Relaxed structures: In0.3125Ga0.6875As0.75Sb0.25/In0.375Al0.5625Ga0.0625As on In0.25Al0.75As(001)

Each layer is strained to the substrate's lattice, and an alloy is one quasirandom cell.

Bulk In0.3125Ga0.6875As0.75Sb0.25, strained in its (001) plane (12 As, 11 Ga, 5 In and 4 Sb atoms), relaxed in r2SCAN+rVV10:
32
Lattice="8.1614 0 0 0 8.1614 0 0 0 12.0568" pbc="T T T"
Ga 0.06 4.096 0.579
Ga 4.027 4.073 0.578
Ga 4.09 0.001 0.693
In 8.126 8.154 0.749
As 2.052 4.048 2.027
As 2.159 0.022 2.123
Sb 6.112 4.143 2.161
As 5.975 8.101 2.225
In 2.161 6.108 3.638
In 2.092 2.033 3.741
Ga 5.975 6.22 3.746
In 6.084 1.95 3.851
Sb 8.09 6.257 5.229
As 0.037 1.853 5.342
As 4.132 6.169 5.361
As 4.057 2.021 5.469
In 8.154 3.996 6.741
Ga 4.099 4.119 6.716
Ga 4.079 8.157 6.899
Ga 0.009 0.032 6.972
As 2.059 0.004 8.36
As 6.111 0.014 8.368
Sb 2.144 4.094 8.398
Sb 6.025 4.08 8.414
Ga 2.083 1.946 9.87
Ga 6.085 1.954 9.881
Ga 2.07 6.232 9.864
Ga 6.099 6.219 9.872
As 0.001 2.074 11.22
As 0.012 6.097 11.209
As 4.086 1.979 11.311
As 4.075 6.178 11.302

A superlattice of the two layers (14 Al, 42 As, 16 Ga, 18 In and 6 Sb atoms), relaxed in r2SCAN:
96
Lattice="8.1614 0 0 0 8.1614 0 0 0 35.6881" pbc="T T T"
Ga 4.135 0 0.644
Ga 0.016 4.094 0.669
Ga 4.065 4.064 0.682
In 8.094 8.138 0.726
As 2.168 0.02 2.05
As 2.046 4.047 2.056
As 5.971 8.099 2.241
Sb 6.114 4.143 2.279
In 2.159 6.134 3.623
In 2.093 2.006 3.724
Ga 5.969 6.244 3.793
In 6.084 1.923 3.896
Sb 8.103 6.27 5.238
As 0.054 1.842 5.349
As 4.111 6.181 5.373
As 4.039 2.014 5.475
In 8.158 3.996 6.733
Ga 4.087 4.12 6.715
Ga 4.069 8.16 6.906
Ga 0.013 0.034 6.981
As 2.055 0.008 8.355
As 6.108 0.017 8.357
Sb 2.139 4.098 8.402
Sb 6.023 4.081 8.408
Ga 2.078 1.94 9.859
Ga 6.082 1.948 9.873
Ga 2.067 6.246 9.853
Ga 6.095 6.229 9.862
As 0.002 2.066 11.206
As 0.013 6.113 11.192
As 4.077 1.959 11.294
As 4.067 6.207 11.288
Ga 0.067 4.101 12.591
Ga 4.012 4.076 12.556
Ga 4.082 0.008 12.785
In 8.138 8.156 12.808
As 2.065 4.062 14.019
Sb 6.091 4.148 14.104
As 2.144 0.034 14.235
As 5.996 8.108 14.297
In 2.166 6.07 15.692
Ga 5.98 6.168 15.738
In 6.091 2.019 15.845
In 2.084 2.108 15.791
Sb 8.065 6.049 17.241
As 0.009 2.124 17.373
As 4.171 6.114 17.377
As 4.085 2.053 17.479
Al 4.137 4.101 18.808
Al 4.123 8.146 18.8
In 8.122 0.049 18.928
Al 8.097 4.016 18.867
As 2.051 4.096 20.094
As 2.184 8.15 20.246
As 6.098 4.067 20.327
As 5.973 0.005 20.431
In 2.103 2.091 21.751
Al 6.067 2.066 21.788
In 2.08 6.072 21.774
Al 6.084 6.088 21.77
As 8.078 2.04 23.166
As 8.065 6.117 23.185
As 4.175 2.152 23.329
As 4.184 6.005 23.311
In 8.139 0.001 24.78
Al 4.109 4.084 24.805
In 8.135 4.074 24.788
In 4.105 8.153 24.793
As 2.144 4.073 26.272
As 6.015 4.078 26.313
As 2.038 8.158 26.379
As 6.127 8.159 26.419
Al 2.074 2.064 27.716
Al 6.093 2.068 27.71
Ga 2.076 6.086 27.717
Al 6.096 6.088 27.708
As 8.15 2.153 29.03
As 8.149 6.004 29.038
As 4.099 2.031 29.143
As 4.104 6.121 29.151
Al 4.12 0 30.55
Al 4.105 4.072 30.521
Al 8.129 4.076 30.533
In 8.11 8.159 30.509
As 2.044 4.068 31.82
As 2.124 0.005 31.912
As 6.104 4.078 31.979
As 6.027 8.156 32.11
Al 6.101 2.079 33.443
In 2.074 6.092 33.439
Al 6.092 6.073 33.449
In 2.059 2.063 33.47
As 8.051 2.122 34.915
As 8.072 6.031 34.877
As 4.192 2.051 34.969
As 4.174 6.095 34.977
